Relaxed structures from a DFT study of the aqueous cleavage of the Si-O bond of Si(OH)2-O in the ring Si(OH)2O(Si(OH)2O) (a cluster model of strained SiO2) by water (helped by H3PO4); 3 further explicit waters

They can include metastable forms and fragments. Learned potentials proposed many of the starting structures.

The reactants' complex (15 H, 14 O, 1 P and 2 Si atoms, singlet), relaxed in B3LYP-D4 in a continuum of water:
32
pbc="F F F"
O 0.002 -0.153 -2.843
Si -0.812 0.995 -2.073
O -1.13 2.194 -3.106
O -2.152 0.528 -1.175
Si -1.481 1.084 0.25
O -2.225 2.37 0.883
O -1.286 -0.092 1.331
O -0.088 1.484 -0.622
O -2.423 3.949 -1.388
O 1.221 -1.636 -1.022
P 2.364 -1.098 -0.174
O 3.77 -1.507 -0.808
O 2.385 0.489 -0.272
O 2.395 -1.559 1.254
O 0.737 -0.13 2.887
O -0.75 -2.509 0.308
O 0.779 -3.605 2.008
H 0.503 -0.788 -2.253
H -1.634 2.937 -2.692
H -2.388 3.087 0.222
H -0.511 -0.082 2.008
H -3.337 4.17 -1.632
H -1.969 4.805 -1.322
H 0.026 -2.186 -0.304
H 3.875 -1.274 -1.747
H 1.488 0.916 -0.332
H 0.587 -0.631 3.704
H 1.389 -0.661 2.361
H -1.09 -1.666 0.726
H -0.252 -3.022 1.059
H 1.475 -2.921 1.827
H 0.531 -3.487 2.938

The products' complex (15 H, 14 O, 1 P and 2 Si atoms, singlet), relaxed in B3LYP-D4 in a continuum of water:
32
pbc="F F F"
O -0.748 -1.489 -2.327
Si -1.065 -1.091 -0.794
O -2.577 -1.56 -0.375
O -1.05 0.514 -0.558
Si -0.666 1.78 0.399
O 0.359 1.264 1.584
O -2.035 2.41 1.013
O 0.064 -1.793 0.183
O 1.353 -0.181 -3.452
O 2.126 1.051 -1.253
P 3.131 0.252 -0.329
O 2.902 0.906 1.081
O 2.631 -1.244 -0.302
O 4.552 0.3 -0.725
O 0.078 2.957 -0.436
O -0.658 -0.958 2.702
O -3.156 0.007 1.953
H 0.017 -1.062 -2.788
H -2.819 -2.499 -0.395
H 0.067 0.484 2.127
H -2.632 1.728 1.399
H 1.091 0.415 -4.173
H -0.438 -1.306 3.58
H 1.869 0.607 -2.119
H -3.241 -0.579 1.173
H 1.667 -1.418 -0.091
H 1.935 1.056 1.327
H 0.905 2.677 -0.87
H -0.093 -1.67 1.152
H -1.619 -0.74 2.709
H 2.045 -0.751 -3.827
H -3.996 -0.068 2.431

An intermediate (15 H, 14 O, 1 P and 2 Si atoms, singlet), relaxed in B3LYP-D4 in a continuum of water:
32
pbc="F F F"
O -2.572 2.668 1.603
Si -1.711 1.342 1.217
O -0.647 1.209 2.427
O -2.552 0.012 0.773
Si -1.788 -0.06 -0.84
O -0.944 -1.479 -0.6
O -3.197 -0.123 -1.705
O -1.011 1.372 -0.308
O 1.512 2.209 -0.641
O 1.085 -0.819 2.101
P 2.137 -0.844 1.047
O 1.623 -1.407 -0.327
O 3.307 -1.793 1.516
O 2.833 0.522 0.766
O -0.939 0.183 -2.482
O 1.606 0.303 -2.625
O -1.019 -2.608 1.842
H -3.321 2.918 1.041
H 0.022 0.479 2.352
H -1.137 -1.945 0.259
H -3.989 -0.206 -1.154
H 4.066 -1.872 0.912
H 1.629 3.152 -0.451
H 0.546 2.003 -0.531
H 0.61 -1.451 -0.457
H 1.766 1.131 -2.122
H -1.261 -0.369 -3.213
H 0.093 0.221 -2.546
H 2.303 1.221 0.232
H 1.88 -0.394 -1.997
H -0.691 -3.52 1.848
H -0.237 -2.053 2.065

An intermediate (15 H, 14 O, 1 P and 2 Si atoms, singlet), relaxed in B3LYP-D4 in a continuum of water:
32
pbc="F F F"
O 0.376 0.313 -2.674
Si -0.648 1.21 -1.799
O -1.048 2.434 -2.797
O -1.893 0.475 -1.039
Si -1.32 0.999 0.642
O -1.294 -0.614 1.134
O -2.674 1.922 0.914
O -0.027 1.654 -0.312
O -0.576 1.492 2.148
O 1.77 -1.273 -1.031
P 2.606 -0.65 0.069
O 4.158 -0.895 -0.202
O 2.486 0.931 0.018
O 2.338 -1.167 1.458
O 1.357 0.315 3.187
O -2.22 -1.987 -2.07
O -0.383 -2.485 -0.368
H 0.938 -0.324 -2.158
H -1.77 3.026 -2.538
H -1.059 -0.759 2.063
H -3.314 1.899 0.188
H 0.535 0.826 2.752
H -0.483 2.449 2.27
H 0.505 -2.078 -0.681
H 4.445 -0.705 -1.112
H 1.546 1.277 -0.052
H 1.78 -0.332 2.455
H 1.02 -0.232 3.918
H -3.055 -2.429 -1.85
H -2.288 -1.068 -1.697
H -0.743 -1.798 0.297
H -1.066 -2.423 -1.134
